Relaxed surfaces of Y3SnC (Pm-3m)

Miller indices refer to the conventional cell with roughly a = 4.9 Å. A slab's termination, or an adsorbate's site, needn't be the most stable one. Unless it was free, the lattice is the bulk crystal's, which may come from another functional.

A (100) slab (3 C, 3 Sn and 9 Y atoms), relaxed in r2SCAN with the first 5 atoms held:
15
Lattice="4.8866 0 0 0 4.8866 0 0 0 27.5164" pbc="T T F"
Y 2.443 0 12.537
Y 0 2.443 12.537
C 2.443 2.443 12.537
Sn 0 0 14.98
Y 2.443 2.443 14.98
Y 2.443 0 7.531
Y 0 2.443 7.531
C 2.443 2.443 7.725
Sn 0 0 10.093
Y 2.443 2.443 10.06
Y 2.443 0 17.439
Y 0 2.443 17.439
C 2.443 2.443 17.484
Sn 0 0 19.638
Y 2.443 2.443 19.845

A (110) slab (5 C, 5 Sn and 15 Y atoms), relaxed in r2SCAN:
25
Lattice="4.8866 0 0 0 6.9106 0 0 0 32.5766" pbc="T T F"
Y 2.443 1.942 7.963
Y 0 6.756 9.23
C 2.443 0.151 9.347
Sn 0 3.319 9.541
Y 2.443 5 10.871
Y 2.443 1.575 11.242
C 2.443 3.486 12.827
Sn 0 6.906 12.835
Y 0 3.481 12.853
Y 2.443 5.262 14.5
Y 2.443 1.804 14.604
Y 0 0.032 16.288
C 2.443 0.031 16.288
Sn 0 3.497 16.288
Y 2.443 1.804 17.973
Y 2.443 5.262 18.076
Y 0 3.481 19.723
C 2.443 3.486 19.749
Sn 0 6.906 19.741
Y 2.443 1.575 21.335
Y 2.443 5 21.706
Sn 0 3.319 23.036
C 2.443 0.151 23.23
Y 0 6.756 23.347
Y 2.443 1.942 24.613

A (310) slab (14 C, 14 Sn and 42 Y atoms), relaxed in r2SCAN:
70
Lattice="9.7731 0 0 0 15.4527 0 0 0 26.1169" pbc="T T F"
Y 2.443 12.707 7.831
Y 2.443 5.371 7.915
Y 5.008 3.105 8.401
Y 9.651 3.105 8.401
C 2.443 3.209 8.477
C 7.33 2.851 8.593
Sn 0.073 10.842 8.728
Sn 4.814 10.842 8.728
Y 7.33 0.583 8.795
Y 2.443 0.775 9.02
Y 7.33 8.609 9.155
Y 2.443 8.713 9.197
C 2.443 13.884 9.89
Y 4.927 13.89 9.884
Y 9.733 13.89 9.884
Sn 0.061 6.15 9.98
Sn 4.826 6.15 9.98
C 7.33 13.99 10.088
Y 7.33 11.65 10.646
Y 7.33 3.778 10.698
Y 2.443 3.712 10.817
Y 2.443 11.624 10.945
C 7.33 9.246 11.406
Sn 0.027 1.555 11.508
Sn 4.859 1.555 11.508
C 2.443 9.22 11.494
Y 4.891 9.257 11.535
Y 9.769 9.257 11.535
Y 7.33 6.911 12.139
Y 2.443 6.891 12.202
Y 2.443 14.763 12.247
Y 7.33 14.847 12.208
C 7.33 4.654 13.034
Y 0 4.636 13.058
C 2.443 4.617 13.083
Y 4.887 4.636 13.058
Sn 0 12.362 13.058
Sn 4.887 12.362 13.058
Y 7.33 2.381 13.915
Y 2.443 9.877 13.909
Y 7.33 9.961 13.87
Y 2.443 2.36 13.978
Y 0.005 0.014 14.582
Y 4.882 0.014 14.582
C 7.33 0.052 14.623
Sn 4.914 7.716 14.609
Sn 9.746 7.716 14.609
C 2.443 0.026 14.711
Y 7.33 13.1 15.172
Y 7.33 5.559 15.3
Y 2.443 5.494 15.418
Y 2.443 13.074 15.47
C 2.443 10.734 16.029
Sn 4.947 3.121 16.137
Sn 9.712 3.121 16.137
Y 0.04 10.834 16.233
Y 4.846 10.834 16.233
C 7.33 10.84 16.227
Y 7.33 0.558 16.92
Y 2.443 0.662 16.961
Y 7.33 8.497 17.097
Y 2.443 8.689 17.322
Sn 4.959 13.882 17.389
Sn 9.701 13.882 17.389
C 2.443 6.421 17.524
C 7.33 6.063 17.64
Y 0.122 6.167 17.716
Y 4.765 6.167 17.716
Y 7.33 3.9 18.202
Y 7.33 12.017 18.285

A (210) slab (12 C, 12 Sn and 36 Y atoms), relaxed in r2SCAN:
60
Lattice="9.7731 0 0 0 10.9267 0 0 0 28.412" pbc="T T F"
Y 2.412 5.457 7.839
Sn 9.742 10.853 7.977
Y 9.601 3.197 8.409
Y 5.013 3.428 8.738
C 2.43 3.465 8.772
Y 7.551 8.61 8.816
Y 2.265 8.809 8.783
C 7.328 3.214 8.924
Y 2.398 1.135 9.62
Y 7.329 1.068 9.722
Sn 4.814 6.589 9.844
Sn 0.093 6.584 9.969
Y 7.445 4.496 10.806
C 7.332 9.735 10.844
C 2.449 9.84 10.857
Y 4.886 9.791 10.882
Y 2.355 4.313 10.985
Y 0.008 9.864 11.034
Sn 4.884 2.211 11.958
Sn 9.77 2.192 12.028
Y 2.459 7.65 12.049
Y 7.329 7.654 12.095
Y 2.463 0.081 13.04
Y 7.32 0.017 13.065
Y 4.893 5.446 13.097
Y 0.009 5.474 13.193
C 2.449 5.477 13.17
C 7.338 5.478 13.152
Y 7.339 3.259 14.131
Sn 0.005 8.739 14.232
Sn 4.892 8.744 14.18
Y 2.452 3.297 14.281
Y 4.896 1.082 15.219
C 7.335 1.079 15.242
Y 0.006 1.11 15.315
C 2.451 1.078 15.26
Y 2.434 6.539 15.347
Y 7.35 6.475 15.372
Y 2.443 9.828 16.317
Sn 4.884 4.364 16.384
Y 7.346 9.833 16.363
Sn 9.77 4.345 16.454
Y 7.242 2.243 17.427
Y 4.894 7.619 17.378
Y 9.772 7.692 17.53
Y 2.559 2.06 17.606
C 7.336 7.643 17.555
C 2.445 7.748 17.568
Sn 4.98 10.899 18.443
Sn 9.701 10.894 18.568
Y 2.442 5.488 18.69
Y 7.285 5.421 18.792
C 2.441 3.342 19.488
C 7.317 3.091 19.64
Y 7.151 8.673 19.629
Y 2.665 8.873 19.596
Y 0.127 3.128 19.674
Y 4.715 3.359 20.003
Sn 4.856 6.63 20.435
Y 7.299 1.099 20.573
